Relaxed structures from a DFT study of N on O's site in ZnO (P63mc)

They can include metastable forms and reference structures, such as a clean host or a free molecule. Learned potentials proposed many of the starting structures, and made any amorphous part.

A periodic cell (NO69Zn70, charge +2, net moment 1 μB), relaxed in HSE06:
140
Lattice="0 11.2078 -5.2115 8.0885 -8.4059 -5.2115 -8.0885 -8.4059 -5.2115" pbc="T T T"
O 0.003 -9.332 -13.665
O -0.006 -3.741 -13.679
Zn -0.012 -7.475 -13.02
Zn -1.626 -4.675 -13.027
Zn 1.62 -4.654 -13.028
Zn -3.231 -1.869 -13.036
Zn 0.002 -1.869 -13.032
Zn 3.235 -1.866 -13.029
O -0.003 -13.094 -11.054
O -1.611 -10.276 -11.057
O 1.617 -10.289 -11.056
O 0.006 -7.475 -11.053
O 3.228 -7.475 -11.052
O -1.613 -4.67 -11.054
O 1.617 -4.672 -11.06
O -3.227 -1.866 -11.057
O 0.005 -1.875 -11.055
O 3.229 -1.874 -11.052
O -4.844 0.945 -11.059
O -1.607 0.926 -11.053
O 4.842 0.926 -11.052
O -3.227 -7.471 -11.05
O 1.617 0.925 -11.048
Zn -0.11 -14.94 -10.43
Zn 1.618 -12.151 -10.424
Zn -1.624 -12.136 -10.428
Zn 0.007 -9.345 -10.426
Zn -1.608 -6.536 -10.426
Zn 1.616 -6.536 -10.421
Zn -3.227 -3.733 -10.426
Zn 0.002 -3.738 -10.421
Zn 3.232 -3.738 -10.421
Zn -4.839 -0.952 -10.429
Zn -1.608 -0.939 -10.425
Zn 1.616 -0.938 -10.416
Zn 4.842 -0.938 -10.424
Zn -6.469 1.702 -10.376
Zn -3.209 1.865 -10.421
Zn 0.007 1.863 -10.417
Zn 3.227 1.863 -10.417
Zn 6.444 1.864 -10.421
O -1.613 -12.146 -8.451
O -3.227 -9.342 -8.45
O -1.607 -6.534 -8.45
O -4.856 -0.925 -8.454
O -6.471 1.879 -8.458
O -4.845 4.667 -8.458
O 1.618 -12.147 -8.448
O 0.004 -9.342 -8.448
O 3.23 -9.341 -8.447
O -4.843 -6.539 -8.434
O 1.617 -6.534 -8.446
O 4.84 -6.534 -8.449
O -6.47 -3.738 -8.446
O -3.232 -3.734 -8.448
O 0.003 -3.734 -8.444
O 3.232 -3.735 -8.444
O 6.467 -3.734 -8.446
O -1.617 -0.935 -8.446
O 1.617 -0.931 -8.433
O 4.852 -0.935 -8.444
O -3.235 1.869 -8.447
O 0.003 1.867 -8.434
O 3.233 1.866 -8.434
O 6.471 1.867 -8.447
O -1.614 4.67 -8.444
O 1.619 4.672 -8.443
O 4.852 4.669 -8.445
Zn -4.834 -10.28 -7.834
Zn -1.608 -10.279 -7.821
Zn 1.618 -10.28 -7.817
Zn 4.843 -10.279 -7.82
Zn -3.207 -7.48 -7.826
Zn 0.006 -7.476 -7.82
Zn 3.228 -7.477 -7.82
Zn -4.848 -4.654 -7.821
Zn -1.615 -4.668 -7.82
Zn 1.617 -4.67 -7.816
Zn 4.85 -4.668 -7.821
Zn -6.47 -1.865 -7.823
Zn -3.237 -1.865 -7.824
Zn -0.003 -1.869 -7.818
Zn 3.237 -1.869 -7.819
Zn 6.473 -1.865 -7.824
Zn -4.839 0.932 -7.807
Zn -1.618 0.931 -7.821
Zn 1.618 0.934 -7.802
Zn 4.853 0.931 -7.821
Zn -3.223 3.732 -7.812
Zn 0.003 3.739 -7.818
Zn 3.234 3.738 -7.818
Zn -1.621 6.538 -7.823
Zn 1.618 6.539 -7.821
O 6.415 -7.483 -5.85
O -3.18 -7.483 -5.849
O 0.014 -7.481 -5.841
O 3.22 -7.482 -5.841
N -6.468 -7.404 -5.771
O -4.85 -4.691 -5.84
O -1.617 -4.669 -5.841
O 1.617 -4.669 -5.837
O 4.852 -4.669 -5.841
O -3.244 -1.87 -5.845
O -0.004 -1.867 -5.835
O 3.239 -1.867 -5.834
O -1.628 0.934 -5.84
O 1.617 0.938 -5.803
O -3.24 3.735 -5.839
O -0.002 3.745 -5.836
O 3.238 3.744 -5.836
O -1.626 6.541 -5.843
O 1.618 6.551 -5.84
O -0.007 9.353 -5.846
Zn -4.745 -6.537 -5.209
Zn -1.58 -6.53 -5.209
Zn 1.617 -6.536 -5.21
Zn 4.814 -6.532 -5.21
Zn -3.231 -3.73 -5.214
Zn -0.001 -3.737 -5.214
Zn 3.235 -3.738 -5.215
Zn 1.617 -0.95 -5.234
Zn -4.861 -0.939 -5.213
Zn -1.629 -0.936 -5.219
Zn 4.863 -0.935 -5.22
Zn -3.247 1.869 -5.214
Zn -0.025 1.882 -5.238
Zn 3.257 1.881 -5.235
Zn -1.626 4.674 -5.215
Zn 1.617 4.678 -5.216
Zn -0.014 7.455 -5.218
O -3.239 -3.738 -3.238
O 0 -3.736 -3.233
O 3.237 -3.735 -3.234
O -1.626 -0.937 -3.238
O 1.618 -0.933 -3.216
O -0.015 1.869 -3.227
Zn 1.613 0.943 -2.826
Zn -0.019 -1.875 -2.622
Zn -1.647 0.925 -2.617
Zn -0.004 3.753 -2.613

A periodic cell (NO69Zn70, net moment 1 μB), relaxed in HSE06:
140
Lattice="0 11.2078 -5.2115 8.0885 -8.4059 -5.2115 -8.0885 -8.4059 -5.2115" pbc="T T T"
O 0.005 -9.341 -13.656
O 0.007 -3.731 -13.695
Zn 1.623 -4.669 -13.052
Zn 0.011 -7.467 -13.047
Zn -1.605 -4.666 -13.047
Zn -3.234 -1.875 -13.032
Zn 0.002 -1.867 -13.041
Zn 3.242 -1.847 -13.013
O -0.018 -13.019 -11.064
O -1.625 -10.254 -11.051
O 1.62 -10.269 -11.05
O -0.001 -7.468 -11.064
O 3.231 -7.471 -11.061
O -1.612 -4.675 -11.064
O 1.617 -4.671 -11.067
O -3.225 -1.892 -11.053
O 0.005 -1.871 -11.061
O -4.813 0.885 -11.067
O -1.609 0.93 -11.052
O 1.624 0.937 -11.052
O -3.249 -7.462 -11.042
O 3.241 -1.856 -11.035
O 4.868 0.946 -11.049
Zn 0.013 -14.886 -10.478
Zn -6.413 1.848 -10.477
Zn -1.638 -12.119 -10.424
Zn 1.624 -12.137 -10.424
Zn 0.001 -9.334 -10.43
Zn -1.619 -6.54 -10.428
Zn 1.615 -6.535 -10.432
Zn -3.231 -3.756 -10.422
Zn 0.002 -3.739 -10.433
Zn 3.234 -3.734 -10.438
Zn -4.841 -0.966 -10.422
Zn -1.616 -0.94 -10.434
Zn 1.616 -0.931 -10.425
Zn 4.862 -0.921 -10.42
Zn -3.228 1.867 -10.429
Zn 0.005 1.868 -10.425
Zn 3.243 1.869 -10.425
Zn 6.496 1.881 -10.429
O 1.607 -6.539 -8.452
O -0.008 -3.743 -8.453
O 3.228 -3.736 -8.454
O -1.623 -0.945 -8.454
O -6.462 1.868 -8.482
O -1.621 -12.14 -8.445
O 1.621 -12.137 -8.443
O -3.239 -9.336 -8.444
O -0.002 -9.337 -8.449
O 3.237 -9.337 -8.447
O -4.908 -6.57 -8.406
O -1.638 -6.545 -8.446
O 4.841 -6.537 -8.448
O -3.249 -3.757 -8.442
O -6.467 -3.742 -8.442
O 6.462 -3.726 -8.448
O -4.851 -0.942 -8.445
O 1.612 -0.936 -8.444
O 4.853 -0.925 -8.441
O -3.233 1.866 -8.449
O 0 1.864 -8.445
O 3.235 1.865 -8.445
O 6.476 1.868 -8.449
O -4.826 4.686 -8.386
O -1.609 4.669 -8.441
O 1.625 4.663 -8.446
O 4.855 4.664 -8.447
Zn -4.848 -10.288 -7.833
Zn -1.619 -10.271 -7.82
Zn 1.617 -10.268 -7.82
Zn 4.855 -10.265 -7.816
Zn -3.256 -7.473 -7.798
Zn -0.012 -7.47 -7.821
Zn 3.224 -7.47 -7.821
Zn -4.864 -4.689 -7.795
Zn -1.622 -4.677 -7.817
Zn 1.614 -4.671 -7.826
Zn 4.847 -4.667 -7.827
Zn -6.469 -1.873 -7.817
Zn -3.237 -1.883 -7.82
Zn -0.005 -1.875 -7.827
Zn 3.237 -1.868 -7.829
Zn 6.471 -1.86 -7.818
Zn -4.852 0.93 -7.83
Zn -1.62 0.923 -7.829
Zn 1.619 0.932 -7.819
Zn 4.856 0.942 -7.814
Zn -3.217 3.727 -7.805
Zn 0.007 3.733 -7.821
Zn 3.24 3.73 -7.813
Zn -1.617 6.535 -7.815
Zn 1.62 6.531 -7.82
N -6.454 -7.466 -5.813
O -3.234 -7.466 -5.822
O 0.001 -7.473 -5.841
O 3.236 -7.471 -5.842
O 6.475 -7.456 -5.84
O -4.845 -4.673 -5.819
O -1.617 -4.672 -5.839
O 1.615 -4.674 -5.846
O 4.849 -4.668 -5.846
O -3.235 -1.87 -5.841
O -0.007 -1.876 -5.848
O 3.236 -1.871 -5.847
O -1.627 0.927 -5.849
O 1.608 0.928 -5.837
O -3.231 3.732 -5.828
O -0.001 3.737 -5.841
O 3.234 3.719 -5.83
O -1.615 6.542 -5.837
O 1.621 6.525 -5.841
O 0.017 9.332 -5.84
Zn -1.614 -6.538 -5.208
Zn 1.619 -6.54 -5.214
Zn 4.851 -6.535 -5.214
Zn -3.231 -3.736 -5.206
Zn 0 -3.741 -5.215
Zn 3.231 -3.739 -5.222
Zn -4.851 -0.931 -5.216
Zn -1.619 -0.937 -5.215
Zn 1.613 -0.947 -5.233
Zn 4.845 -0.925 -5.213
Zn -3.241 1.863 -5.216
Zn -0.015 1.868 -5.231
Zn 3.218 1.858 -5.191
Zn -1.617 4.674 -5.213
Zn 1.62 4.661 -5.209
Zn 0.008 7.467 -5.212
Zn -4.861 -6.543 -5.146
O 1.613 -0.962 -3.254
O -0.028 1.878 -3.253
O -3.228 -3.727 -3.227
O 0.002 -3.746 -3.236
O 3.237 -3.749 -3.243
O -1.613 -0.931 -3.235
Zn -0.006 -1.883 -2.607
Zn -1.635 0.936 -2.607
Zn 1.543 0.892 -2.623
Zn -0.008 3.747 -2.618

A periodic cell (NO69Zn70, charge -1), relaxed in HSE06:
140
Lattice="0 11.2078 -5.2115 8.0885 -8.4059 -5.2115 -8.0885 -8.4059 -5.2115" pbc="T T T"
O -0.002 -9.356 -13.641
O -0.027 -3.72 -13.622
Zn 1.617 -4.67 -13.092
Zn -0.003 -7.48 -13.029
Zn -1.626 -4.669 -13.034
Zn -3.245 -1.863 -13.024
Zn -0.008 -1.861 -13.035
Zn 3.243 -1.861 -13.036
O -3.238 -7.474 -11.067
O 1.617 -4.67 -11.076
O 1.617 0.94 -11.054
O -0.028 -13.049 -11.039
O -1.631 -10.265 -11.043
O 1.618 -10.28 -11.036
O -0.007 -7.479 -11.042
O 3.242 -7.479 -11.042
O -1.626 -4.678 -11.048
O -3.237 -1.881 -11.046
O -0.005 -1.86 -11.048
O 3.24 -1.86 -11.048
O -4.846 0.895 -11.043
O -1.626 0.94 -11.047
O 4.861 0.939 -11.047
Zn 0.001 -3.74 -10.453
Zn 3.234 -3.74 -10.453
Zn 0.051 -14.973 -10.435
Zn 1.618 -12.17 -10.428
Zn -1.632 -12.137 -10.416
Zn -0.003 -9.348 -10.422
Zn -1.626 -6.544 -10.423
Zn 1.618 -6.534 -10.448
Zn -3.241 -3.747 -10.417
Zn -4.857 -0.947 -10.411
Zn -1.627 -0.93 -10.431
Zn 1.617 -0.932 -10.438
Zn 4.862 -0.93 -10.431
Zn -6.472 1.924 -10.434
Zn -3.263 1.883 -10.432
Zn -0.007 1.875 -10.438
Zn 3.242 1.875 -10.438
Zn 6.497 1.883 -10.432
O -4.846 -6.531 -8.486
O 1.618 -6.536 -8.459
O -0.001 -3.739 -8.464
O 3.236 -3.739 -8.464
O -1.621 -0.937 -8.451
O 1.617 -0.937 -8.458
O 4.856 -0.937 -8.451
O -0.002 1.872 -8.459
O 3.236 1.872 -8.458
O 1.617 4.677 -8.453
O -1.632 -12.129 -8.434
O 1.618 -12.138 -8.44
O -3.248 -9.332 -8.442
O -0.005 -9.339 -8.44
O 3.24 -9.339 -8.44
O -1.623 -6.54 -8.445
O 4.858 -6.54 -8.445
O -6.471 -3.747 -8.434
O -3.237 -3.741 -8.44
O 6.472 -3.741 -8.44
O -4.852 -0.95 -8.43
O -6.471 1.837 -8.41
O -3.236 1.867 -8.446
O 6.47 1.866 -8.446
O -4.827 4.686 -8.411
O -1.607 4.677 -8.443
O 4.841 4.677 -8.443
Zn -4.875 -10.258 -7.802
Zn -1.633 -10.261 -7.814
Zn 1.618 -10.272 -7.824
Zn 4.868 -10.261 -7.814
Zn -3.259 -7.46 -7.804
Zn -0.002 -7.466 -7.827
Zn 3.237 -7.466 -7.827
Zn -4.855 -4.695 -7.799
Zn -1.616 -4.672 -7.823
Zn 1.617 -4.668 -7.834
Zn 4.851 -4.672 -7.823
Zn -6.471 -1.882 -7.804
Zn -3.232 -1.877 -7.81
Zn -0.002 -1.872 -7.836
Zn 3.237 -1.872 -7.836
Zn 6.467 -1.878 -7.81
Zn -4.851 0.926 -7.818
Zn -1.62 0.934 -7.832
Zn 1.617 0.934 -7.844
Zn 4.854 0.933 -7.832
Zn -3.228 3.737 -7.823
Zn 0.004 3.738 -7.824
Zn 3.23 3.738 -7.824
Zn -1.609 6.543 -7.812
Zn 1.617 6.543 -7.81
O 1.617 -4.661 -5.852
O -0.001 -1.865 -5.86
O 3.236 -1.865 -5.86
O -1.616 0.932 -5.856
O 1.617 0.935 -5.875
O 0.003 3.736 -5.85
O 3.232 3.736 -5.85
N -6.471 -7.474 -5.824
O -3.202 -7.461 -5.833
O 0.008 -7.465 -5.847
O 3.226 -7.465 -5.847
O 6.437 -7.461 -5.833
O -1.602 -4.659 -5.842
O 4.837 -4.659 -5.842
O -4.825 -4.643 -5.828
O -3.223 -1.859 -5.832
O -3.227 3.728 -5.837
O -1.617 6.524 -5.834
O 1.618 6.519 -5.832
O -0.008 9.301 -5.831
Zn -4.904 -6.567 -5.225
Zn -1.611 -6.527 -5.213
Zn 1.617 -6.527 -5.22
Zn 4.845 -6.527 -5.212
Zn -3.221 -3.731 -5.205
Zn 0.008 -3.722 -5.21
Zn 3.227 -3.723 -5.21
Zn -4.851 -0.942 -5.21
Zn -1.605 -0.926 -5.207
Zn 1.617 -0.925 -5.231
Zn 4.84 -0.927 -5.207
Zn -3.228 1.862 -5.212
Zn 0.006 1.864 -5.226
Zn 3.229 1.864 -5.227
Zn -1.613 4.659 -5.206
Zn 1.617 4.655 -5.198
Zn 0.003 7.458 -5.2
O 1.618 -0.943 -3.278
O -0.007 1.874 -3.273
O -3.222 -3.723 -3.223
O 0.005 -3.73 -3.233
O 3.23 -3.73 -3.233
O -1.606 -0.926 -3.231
Zn 0.022 -1.852 -2.59
Zn -1.594 0.946 -2.592
Zn 0.002 3.711 -2.587
Zn 1.618 0.934 -2.527
